Relaxed surfaces of KPb4S5 (I4/m)

Miller indices refer to the conventional cell with roughly a = 9.4 Å, c = 5.9 Å. A slab's termination, or an adsorbate's site, needn't be the most stable one. Unless it was free, the lattice is the bulk crystal's, which may come from another functional.

A (001) slab (4 K, 16 Pb and 20 S atoms), relaxed in r2SCAN+rVV10:
40
Lattice="9.3854 0 0 0 9.3854 0 0 0 24.4024" pbc="T T F"
K 0 0 7.297
S 4.693 4.693 7.685
S 6.431 0.926 7.851
Pb 3.802 1.904 7.911
S 0.926 2.955 7.851
Pb 7.482 3.802 7.911
Pb 1.904 5.583 7.911
S 8.459 6.431 7.851
Pb 5.583 7.482 7.911
S 2.955 8.459 7.851
S 0 0 10.473
Pb 6.629 0.911 10.614
S 3.755 1.779 10.609
Pb 0.911 2.756 10.614
S 7.607 3.755 10.609
S 1.779 5.631 10.609
Pb 8.475 6.629 10.614
S 5.631 7.607 10.609
Pb 2.756 8.475 10.614
K 4.693 4.693 10.82
K 0 0 13.582
S 6.472 0.938 13.793
Pb 3.782 1.937 13.788
S 0.938 2.914 13.793
Pb 7.449 3.782 13.788
Pb 1.937 5.603 13.788
S 8.448 6.472 13.793
Pb 5.603 7.449 13.788
S 2.914 8.448 13.793
S 4.693 4.693 13.93
Pb 6.596 0.891 16.492
Pb 0.891 2.789 16.492
Pb 8.495 6.596 16.492
Pb 2.789 8.495 16.492
S 3.766 1.738 16.552
S 7.647 3.766 16.552
S 1.738 5.619 16.552
S 5.619 7.647 16.552
S 0 0 16.718
K 4.693 4.693 17.105

A (310) slab (4 K, 16 Pb and 20 S atoms), relaxed in r2SCAN+rVV10:
40
Lattice="5.895 0 0 2.9475 14.8397 0 0 0 24.7279" pbc="T T F"
K 2.947 5.933 7.467
S 5.895 0.083 7.83
Pb 5.895 8.853 7.93
S 2.947 2.86 8.032
Pb 5.895 2.915 8.036
S 5.895 6.005 8.023
S 2.947 9.056 7.998
Pb 2.947 11.908 8.047
S 5.895 11.919 8.037
Pb 2.947 0.07 8.114
S 5.895 8.974 10.63
S 5.895 3.09 10.745
Pb 5.895 5.947 10.696
Pb 2.947 8.855 10.744
S 2.947 0.037 10.811
S 2.947 11.755 10.776
Pb 5.895 11.951 10.792
Pb 2.947 2.995 10.867
S 2.947 5.894 10.877
K 5.895 0.012 10.991
K 5.895 8.892 13.736
S 2.947 3.01 13.851
Pb 2.947 5.909 13.861
S 2.947 8.866 13.917
Pb 2.947 11.793 13.936
Pb 2.947 0.049 13.984
Pb 5.895 2.956 14.032
S 5.895 5.813 13.983
S 5.895 11.988 13.952
S 2.947 14.769 14.098
Pb 2.947 8.834 16.614
S 5.895 2.899 16.705
S 2.947 6.044 16.696
Pb 5.895 5.989 16.692
S 2.947 11.824 16.691
Pb 5.895 11.835 16.681
S 5.895 14.687 16.729
Pb 5.895 0.051 16.798
S 5.895 8.821 16.898
K 2.947 2.971 17.261

A (100) slab (3 K, 12 Pb and 15 S atoms), relaxed in r2SCAN+rVV10:
30
Lattice="5.895 0 0 0 9.3854 0 0 0 28.7651" pbc="T T F"
Pb 0 5.641 8.025
S 2.947 5.672 8.121
Pb 2.947 3.006 8.819
S 0 3.118 8.77
K 0 0.062 9.324
S 2.947 9.34 9.882
S 0 6.529 10.613
Pb 2.947 6.754 10.639
S 2.947 3.692 11.433
Pb 0 3.761 11.615
Pb 2.947 0.902 12.433
S 0 0.961 12.543
S 2.947 7.615 13.446
Pb 0 7.492 13.533
S 0 4.693 14.383
K 2.947 4.693 14.383
Pb 0 1.893 15.232
S 2.947 1.77 15.319
S 0 8.424 16.222
Pb 2.947 8.484 16.332
Pb 0 5.625 17.15
S 2.947 5.693 17.332
Pb 2.947 2.631 18.126
S 0 2.856 18.152
S 2.947 0.046 18.883
K 0 9.324 19.441
Pb 2.947 6.379 19.946
S 0 6.268 19.995
S 2.947 3.713 20.644
Pb 0 3.745 20.74

A (110) slab (4 K, 16 Pb and 20 S atoms), relaxed in r2SCAN+rVV10:
40
Lattice="5.895 0 0 0 13.273 0 0 0 28.833" pbc="T T F"
K 0 13.153 7.526
S 2.947 13.086 8.077
Pb 2.947 2.355 9.064
S 0 2.528 9.22
Pb 0 9.251 9.304
S 2.947 9.281 9.328
Pb 0 5.079 10.336
S 0 11.733 10.432
Pb 2.947 11.79 10.391
S 2.947 5.288 10.567
S 2.947 1.392 11.586
Pb 0 1.3 11.732
Pb 2.947 7.867 11.749
S 0 8.036 11.682
S 0 3.91 12.793
Pb 2.947 4.046 12.987
S 2.947 10.508 13.111
Pb 0 10.669 13.188
K 2.947 0.078 14.397
K 0 6.558 14.436
S 2.947 6.66 14.401
S 0 13.25 14.432
Pb 2.947 9.24 15.646
S 0 9.402 15.722
Pb 0 2.591 15.846
S 2.947 2.727 16.04
Pb 2.947 5.337 17.101
Pb 0 12.042 17.084
S 0 5.244 17.247
S 2.947 11.874 17.151
S 0 1.348 18.266
Pb 0 8.12 18.442
S 2.947 8.177 18.401
Pb 2.947 1.558 18.497
S 0 10.628 19.505
Pb 2.947 10.659 19.529
S 2.947 4.109 19.613
Pb 0 4.282 19.769
S 0 6.824 20.756
K 2.947 6.756 21.307
